Relaxed point defects in MgZnTe2 (P-4m2)

Each is one defect in a periodic cell, named by the atoms that it adds and removes. Nearby atoms may have rearranged, and its site needn't be the most stable one. Unless it was free, the lattice is the bulk crystal's, which may come from another functional.

Au in place of one Zn atom (AuMg24Te48Zn23, charge +1, atomic moments summing to 1.3 μB), relaxed in r2SCAN+rVV10:
96
Lattice="0 8.8182 12.6376 8.8182 -13.2274 0 8.8182 13.2274 0" pbc="T T T"
Mg 8.826 -8.822 0.01
Mg 4.405 0.007 0.011
Mg 4.413 4.412 -0.001
Mg 8.817 13.23 0.005
Te 8.688 -11.026 1.721
Te 8.82 -6.612 1.669
Te 4.415 -2.198 1.677
Te 8.814 -2.21 1.67
Te 13.224 -2.213 1.668
Te 4.546 2.216 1.713
Te 8.857 2.204 1.663
Te 13.193 2.198 1.664
Te 4.424 6.612 1.673
Te 8.827 6.618 1.665
Te 13.236 6.622 1.661
Te 8.805 11.024 1.673
Au 2.213 2.206 3.03
Zn 11.03 -6.556 3.123
Zn 11.019 -2.193 3.144
Zn 11.035 6.605 3.139
Zn 11.019 10.983 3.125
Zn 6.611 -6.618 3.152
Zn 6.621 -2.212 3.166
Zn 6.721 2.201 3.197
Zn 11.024 2.208 3.172
Zn 15.326 2.189 3.203
Zn 6.636 6.614 3.155
Zn 6.598 11.013 3.163
Te 6.614 -4.418 4.644
Te 2.191 -0.046 4.631
Te 2.207 4.464 4.622
Te 6.613 8.81 4.647
Te 11.023 8.804 4.645
Te 11.024 -4.393 4.652
Te 6.631 -0.01 4.657
Te 11.017 -0.001 4.651
Te 15.403 -0.02 4.664
Te 6.638 4.417 4.657
Te 11.022 4.416 4.651
Te 15.408 4.414 4.653
Mg 8.811 -4.418 6.316
Mg 4.416 0.025 6.305
Mg 8.825 -0.004 6.331
Mg 13.205 -0.007 6.334
Mg 4.426 4.393 6.31
Mg 8.831 4.414 6.334
Mg 13.214 4.414 6.331
Mg 17.62 4.393 6.304
Mg 4.414 8.81 6.319
Mg 8.813 8.823 6.318
Mg 13.232 8.828 6.317
Mg 8.795 13.24 6.318
Te 8.835 -6.621 7.989
Te 8.824 -2.216 7.99
Te 4.411 2.205 8.003
Te 8.829 2.2 8
Te 13.223 2.201 7.998
Te 4.404 6.607 7.993
Te 8.825 6.62 7.999
Te 13.233 6.622 7.995
Te 4.408 11.011 7.996
Te 8.828 11.024 7.992
Te 13.222 11.036 7.985
Te 8.824 15.436 7.997
Zn 6.62 -2.198 9.462
Zn 11.024 -2.212 9.467
Zn 6.633 2.21 9.485
Zn 11.029 2.192 9.485
Zn 2.21 6.614 9.491
Zn 6.624 6.61 9.471
Zn 11.032 6.604 9.476
Zn 15.437 6.606 9.466
Zn 6.617 11.019 9.469
Zn 11.027 11.014 9.493
Zn 6.607 15.438 9.48
Zn 11.023 15.427 9.495
Te 6.622 -0.009 10.969
Te 11.024 -0.025 10.98
Te 2.206 4.414 10.971
Te 6.615 4.412 10.963
Te 11.023 4.398 10.963
Te 15.431 4.412 10.962
Te 2.204 8.832 10.983
Te 6.604 8.82 10.966
Te 11.024 8.804 10.965
Te 15.44 8.825 10.952
Te 6.612 13.225 10.961
Te 11.026 13.223 10.969
Mg 4.412 4.42 12.632
Mg 8.817 4.411 12.628
Mg 13.226 4.406 12.628
Mg 8.814 8.811 12.631
Mg 13.233 8.809 12.629
Mg 8.815 13.233 12.632
Mg 13.233 13.231 12.636
Mg 8.814 17.64 12.629

Au in place of one Zn atom (AuMg24Te48Zn23, charge -1), relaxed in r2SCAN+rVV10:
96
Lattice="0 8.8182 12.6376 8.8182 -13.2274 0 8.8182 13.2274 0" pbc="T T T"
Mg 8.793 -8.828 0.004
Mg 4.402 -4.398 0.003
Mg 8.809 -4.416 0.001
Mg 13.224 -4.418 0.007
Mg 4.419 0.021 0.012
Mg 17.61 0.022 0.009
Mg 4.421 4.399 0.011
Mg 8.814 8.832 0.006
Te 8.745 -11.015 1.622
Te 4.498 2.21 1.624
Te 8.816 -6.607 1.671
Te 4.402 -2.205 1.673
Te 8.817 -2.203 1.669
Te 13.233 -2.203 1.672
Te 8.849 2.211 1.666
Te 13.203 2.206 1.665
Te 4.388 6.62 1.671
Te 8.802 6.616 1.67
Te 13.218 6.613 1.668
Te 8.828 11.026 1.669
Au 2.217 2.184 3.125
Zn 6.628 2.205 3.123
Zn 15.431 2.205 3.114
Zn 6.611 -6.627 3.157
Zn 11.007 -6.602 3.198
Zn 6.606 -2.195 3.159
Zn 11.024 -2.182 3.156
Zn 11.027 2.208 3.151
Zn 6.588 6.605 3.157
Zn 11.011 6.599 3.154
Zn 6.629 11.036 3.16
Zn 11.025 11.027 3.195
Te 6.61 -4.412 4.644
Te 11.014 -4.365 4.648
Te 6.624 0.011 4.644
Te 11.024 0.016 4.649
Te 15.425 0.014 4.642
Te 6.614 4.402 4.643
Te 11.018 4.401 4.646
Te 15.419 4.4 4.643
Te 6.607 8.819 4.644
Te 11.019 8.783 4.642
Te 2.194 4.479 4.669
Te 11.021 13.157 4.689
Mg 8.831 -8.798 6.297
Mg 8.813 -4.406 6.328
Mg 4.396 -0.004 6.303
Mg 8.814 0.001 6.316
Mg 13.234 0.003 6.314
Mg 4.377 4.443 6.293
Mg 8.807 4.404 6.305
Mg 13.227 4.401 6.305
Mg 4.4 8.826 6.322
Mg 8.816 8.816 6.316
Mg 13.219 8.817 6.318
Mg 8.829 13.217 6.309
Te 8.803 -6.609 8.006
Te 8.818 -2.198 8.001
Te 4.404 2.223 7.964
Te 8.818 2.207 7.989
Te 13.225 2.206 7.99
Te 4.412 6.628 8.006
Te 8.816 6.601 7.981
Te 13.22 6.6 7.98
Te 4.405 11.032 7.999
Te 8.802 11.014 8.002
Te 13.238 11.02 7.999
Te 8.817 15.443 7.972
Zn 6.612 -2.204 9.488
Zn 11.022 -2.199 9.499
Zn 6.593 2.214 9.452
Zn 11.022 2.192 9.479
Zn 2.198 6.637 9.486
Zn 6.616 6.613 9.474
Zn 11.019 6.601 9.467
Zn 15.419 6.605 9.474
Zn 6.609 11.026 9.491
Zn 11.022 11.022 9.471
Zn 6.628 15.44 9.46
Zn 11.023 15.448 9.451
Te 6.599 0.023 10.942
Te 11.021 13.241 10.949
Te 6.618 13.25 10.95
Te 11.019 0.007 10.977
Te 2.199 4.416 10.96
Te 6.608 4.409 10.96
Te 11.02 4.404 10.964
Te 15.428 4.407 10.966
Te 2.198 8.825 10.979
Te 6.616 8.806 10.956
Te 11.018 8.807 10.956
Te 15.416 8.802 10.953
Mg 8.812 8.824 12.636
Mg 13.221 8.82 12.636
Mg 8.815 13.232 12.631
Mg 13.223 13.227 12.63

Au in place of one Zn atom (AuMg24Te48Zn23, atomic moments summing to 0.7 μB), relaxed in r2SCAN+rVV10:
96
Lattice="0 8.8182 12.6376 8.8182 -13.2274 0 8.8182 13.2274 0" pbc="T T T"
Mg 4.409 -4.388 0.008
Mg 8.822 -4.424 0.005
Mg 13.221 -4.42 0.002
Mg 8.822 0.002 0.004
Mg 8.817 8.828 0
Te 8.726 -11.051 1.63
Te 4.497 2.218 1.642
Te 8.826 -6.646 1.668
Te 4.404 -2.173 1.677
Te 8.814 -2.214 1.671
Te 13.226 -2.213 1.67
Te 8.841 2.209 1.666
Te 13.199 2.202 1.662
Te 4.41 6.591 1.668
Te 8.822 6.618 1.666
Te 13.232 6.62 1.666
Te 8.816 11.04 1.669
Au 2.194 2.213 3.089
Zn 6.643 2.214 3.144
Zn 15.4 2.196 3.133
Zn 11.027 -6.663 3.153
Zn 6.62 -6.629 3.152
Zn 6.609 -2.193 3.161
Zn 11.021 -2.219 3.152
Zn 11.021 2.203 3.155
Zn 6.617 6.604 3.151
Zn 11.028 6.63 3.152
Zn 6.614 11.025 3.156
Zn 11.017 11.073 3.157
Te 6.614 -4.415 4.63
Te 11.023 -4.435 4.634
Te 6.612 0.012 4.643
Te 11.016 -0.009 4.639
Te 15.415 0.002 4.64
Te 6.627 4.41 4.645
Te 11.026 4.417 4.635
Te 15.432 4.396 4.634
Te 6.613 8.813 4.632
Te 11.023 8.844 4.638
Te 2.223 4.423 4.726
Te 10.997 13.22 4.72
Mg 8.813 -4.417 6.308
Mg 4.42 0.019 6.327
Mg 8.81 0 6.312
Mg 13.218 0.001 6.314
Mg 4.444 4.422 6.342
Mg 8.824 4.407 6.312
Mg 13.231 4.404 6.303
Mg 17.618 4.404 6.323
Mg 4.411 8.816 6.309
Mg 8.814 8.818 6.308
Mg 13.231 8.82 6.307
Mg 8.773 13.233 6.344
Te 8.819 -6.613 7.994
Te 8.819 -2.209 7.978
Te 4.419 2.214 8.005
Te 8.822 2.203 7.989
Te 13.228 2.206 7.988
Te 4.42 6.629 8.007
Te 8.828 6.61 7.979
Te 13.22 6.607 7.971
Te 4.411 11.021 7.982
Te 8.821 11.01 7.993
Te 13.226 11.022 7.984
Te 8.819 15.441 8.004
Zn 6.616 -2.211 9.464
Zn 11.024 -2.209 9.462
Zn 6.624 2.21 9.481
Zn 11.026 2.197 9.472
Zn 2.206 6.622 9.479
Zn 6.634 6.614 9.476
Zn 11.027 6.606 9.468
Zn 15.421 6.604 9.456
Zn 6.615 11.016 9.47
Zn 11.028 11.019 9.478
Zn 6.611 15.443 9.476
Zn 11.03 15.441 9.484
Te 6.613 -0.004 10.948
Te 15.412 8.802 10.936
Te 6.627 13.233 10.94
Te 11.027 -0.011 10.955
Te 2.207 4.42 10.968
Te 6.618 4.414 10.969
Te 11.022 4.403 10.959
Te 15.426 4.416 10.966
Te 2.204 8.827 10.963
Te 6.627 8.814 10.957
Te 11.023 8.808 10.958
Te 11.028 13.229 10.959
Mg 8.817 -0.03 12.62
Mg 4.418 8.844 12.625
Mg 13.224 8.815 12.634
Mg 17.613 8.815 12.601
Mg 4.429 13.214 12.61
Mg 8.821 13.227 12.632
Mg 13.232 13.227 12.634
